Relaxed surfaces of Ca2YMoO5N (Cmc21)

Miller indices refer to the conventional cell with roughly a = 8.9 Å, b = 11.7 Å, c = 5.5 Å. A slab's termination, or an adsorbate's site, needn't be the most stable one. Unless it was free, the lattice is the bulk crystal's, which may come from another functional.

A (110) slab (8 Ca, 4 Mo, 4 N, 20 O and 4 Y atoms), relaxed in r2SCAN:
40
Lattice="5.5384 0 0 0 7.3164 0 0 0 28.7674" pbc="T T F"
N 2.127 3.119 7.737
O 2.413 6.033 7.8
Ca 1.634 0.822 8.07
Mo 1.732 4.562 8.602
O 5.479 4.688 8.981
Ca 4.267 2.659 9.449
O 0.064 0.762 9.552
O 2.866 0.956 9.86
O 2.741 4.427 10.152
Y 4.166 6.467 10.189
Y 1.381 0.803 11.458
O 5.447 2.968 11.462
O 0.072 6.359 11.813
O 2.845 6.58 12.017
Ca 1.541 4.74 12.197
O 2.667 2.553 12.812
Mo 4.506 2.684 12.999
O 5.416 1.263 13.677
Ca 4.291 6.477 13.671
N 4.91 4.008 14.027
N 2.141 5.004 14.74
O 2.647 0.432 15.09
Ca 1.522 2.535 15.097
Mo 1.737 6.328 15.768
O 5.436 6.458 15.956
Ca 4.31 4.272 16.57
O 0.075 2.431 16.751
O 2.841 2.653 16.954
Y 4.15 0.892 17.309
O 2.678 6.043 17.305
Y 1.396 2.544 18.579
O 5.51 4.584 18.615
O 0.097 0.739 18.908
O 2.833 0.933 19.215
Ca 1.498 6.352 19.318
O 2.709 4.323 19.786
Mo 4.501 4.45 20.166
Ca 4.403 0.874 20.698
O 5.182 2.979 20.967
N 4.896 5.893 21.03
